Relaxed surfaces of ScHf2Ge2Ir (Cmcm)

Miller indices refer to the conventional cell with roughly a = 3.8 Å, b = 30.5 Å, c = 3.9 Å. A slab's termination, or an adsorbate's site, needn't be the most stable one. Unless it was free, the lattice is the bulk crystal's, which may come from another functional.

A (010) slab (4 Ge, 4 Hf, 2 Ir and 2 Sc atoms), relaxed in RPBE with the first 6 atoms held:
12
Lattice="3.7906 0 0 0 3.9628 0 0 0 28.0917" pbc="T T F"
Sc 0 0.991 6.383
Ge 1.895 2.972 6.597
Ge 1.895 0.991 8.622
Sc 0 2.972 9.089
Hf 1.895 0.991 11.392
Ge 0 2.972 11.891
Ir 0 0.991 13.692
Hf 1.895 2.972 14.304
Hf 0 0.991 16.365
Ir 1.895 2.972 17.074
Ge 1.895 0.991 19.131
Hf 0 2.972 19.069

A (010) slab with CO added as an adsorbate (1 C, 16 Ge, 16 Hf, 8 Ir, 1 O and 8 Sc atoms), relaxed in RPBE with the first 24 atoms held:
50
Lattice="0 7.9256 0 -7.5813 -3.9628 0 0 0 28.0917" pbc="T T F"
Ge -5.686 -2.972 6.46
Hf -3.791 -0.991 6.517
Ge -5.686 0.991 6.46
Ge -1.895 0.991 6.46
Hf -3.791 2.972 6.517
Hf 0 2.972 6.517
Ge -1.895 4.953 6.46
Hf 0 6.935 6.517
Ir -5.686 -0.991 8.514
Ir -1.895 -0.991 8.514
Ir -5.686 2.972 8.514
Ir -1.895 2.972 8.514
Hf -3.791 0.991 9.223
Hf 0 0.991 9.223
Hf -3.791 4.953 9.223
Hf 0 4.953 9.223
Hf -5.686 -0.991 11.264
Hf -1.895 -0.991 11.264
Hf -5.686 2.972 11.264
Hf -1.895 2.972 11.264
Ir -3.791 0.991 11.911
Ir 0 0.991 11.911
Ir -3.791 4.953 11.911
Ir 0 4.953 11.911
Ge -3.788 -0.992 13.69
Ge -3.788 2.972 13.69
Ge -0.005 2.971 13.69
Ge -0.005 6.935 13.69
Hf -5.686 -2.973 14.204
Hf -5.688 0.99 14.182
Hf -1.894 0.99 14.214
Hf -1.9 4.953 14.222
Sc -3.796 -1.006 16.489
Sc -3.795 2.985 16.489
Sc -0.005 2.963 16.487
Sc -0.006 6.942 16.488
Ge -5.693 0.99 16.944
Ge -5.694 -2.973 16.968
Ge -1.906 0.99 16.994
Ge -1.894 4.952 17.009
Ge -5.696 -0.931 18.894
Ge -5.697 2.906 18.898
Ge -1.892 2.968 18.956
Ge -1.895 6.934 18.958
Sc -3.789 0.988 19.205
Sc -0.005 4.951 19.226
Sc -7.499 -2.975 19.329
Sc -3.861 4.95 19.354
C -5.842 -2.972 20.733
O -4.789 4.955 21.378

A (010) slab with CO added as an adsorbate (1 C, 16 Ge, 16 Hf, 8 Ir, 1 O and 8 Sc atoms), relaxed in RPBE with the first 24 atoms held:
50
Lattice="0 7.9256 0 -7.5813 -3.9628 0 0 0 28.0917" pbc="T T F"
Sc -3.791 0.991 6.383
Sc 0 0.991 6.383
Sc -3.791 4.953 6.383
Sc 0 4.953 6.383
Ge -5.686 -0.991 6.597
Ge -1.895 -0.991 6.597
Ge -5.686 2.972 6.597
Ge -1.895 2.972 6.597
Ge -5.686 -2.972 8.622
Ge -5.686 0.991 8.622
Ge -1.895 0.991 8.622
Ge -1.895 4.953 8.622
Sc -3.791 -0.991 9.089
Sc -3.791 2.972 9.089
Sc 0 2.972 9.089
Sc 0 6.935 9.089
Hf -5.686 -2.972 11.392
Hf -5.686 0.991 11.392
Hf -1.895 0.991 11.392
Hf -1.895 4.953 11.392
Ge -3.791 -0.991 11.891
Ge -3.791 2.972 11.891
Ge 0 2.972 11.891
Ge 0 6.935 11.891
Ir -3.794 0.991 13.683
Ir 0 0.991 13.695
Ir -3.787 4.953 13.683
Ir 0 4.954 13.697
Hf -5.683 -0.994 14.31
Hf -5.691 2.974 14.301
Hf -1.898 2.969 14.31
Hf -1.89 6.936 14.301
Hf -3.796 0.989 16.354
Hf 0 1.006 16.382
Hf 0 4.935 16.384
Hf -3.785 4.952 16.354
Ir -5.677 -0.997 17.065
Ir -1.896 -0.99 17.073
Ir -5.686 2.973 17.073
Ir -1.904 2.965 17.065
Ge -5.686 -2.968 19.107
Hf -3.787 -0.992 19.064
Ge -5.69 0.985 19.105
Ge -1.895 0.995 19.107
Hf -3.795 2.971 19.064
Ge -1.891 4.947 19.105
Hf 0 6.935 19.068
Hf 0 2.969 19.2
C -7.58 -1.323 21.452
O -7.579 -1.498 22.596

A (010) slab (16 Ge, 16 Hf, 8 Ir and 8 Sc atoms), relaxed in RPBE with the first 24 atoms held:
48
Lattice="0 7.9256 0 -7.5813 -3.9628 0 0 0 28.0917" pbc="T T F"
Ge -5.686 -2.972 6.46
Hf -3.791 -0.991 6.517
Ge -5.686 0.991 6.46
Ge -1.895 0.991 6.46
Hf -3.791 2.972 6.517
Hf 0 2.972 6.517
Ge -1.895 4.953 6.46
Hf 0 6.935 6.517
Ir -5.686 -0.991 8.514
Ir -1.895 -0.991 8.514
Ir -5.686 2.972 8.514
Ir -1.895 2.972 8.514
Hf -3.791 0.991 9.223
Hf 0 0.991 9.223
Hf -3.791 4.953 9.223
Hf 0 4.953 9.223
Hf -5.686 -0.991 11.264
Hf -1.895 -0.991 11.264
Hf -5.686 2.972 11.264
Hf -1.895 2.972 11.264
Ir -3.791 0.991 11.911
Ir 0 0.991 11.911
Ir -3.791 4.953 11.911
Ir 0 4.953 11.911
Ge -7.58 -0.991 13.693
Ge -3.79 -0.991 13.691
Ge -3.789 2.971 13.691
Ge 0 6.933 13.693
Hf -5.685 0.99 14.207
Hf -1.895 0.989 14.204
Hf -5.685 4.951 14.203
Hf -1.895 4.952 14.204
Sc -3.797 -0.994 16.497
Sc -3.797 2.967 16.496
Sc -0.007 2.969 16.499
Sc -0.007 6.93 16.499
Ge -5.693 0.987 16.974
Ge -1.901 0.987 16.972
Ge -5.692 4.949 16.97
Ge -1.905 4.949 16.971
Ge -5.692 -0.993 19.001
Ge -5.692 2.966 19.002
Ge -1.899 2.967 19.001
Ge -1.9 6.931 19.001
Sc -3.796 0.987 19.21
Sc -0.004 0.986 19.209
Sc -3.797 4.949 19.206
Sc -0.007 4.949 19.212
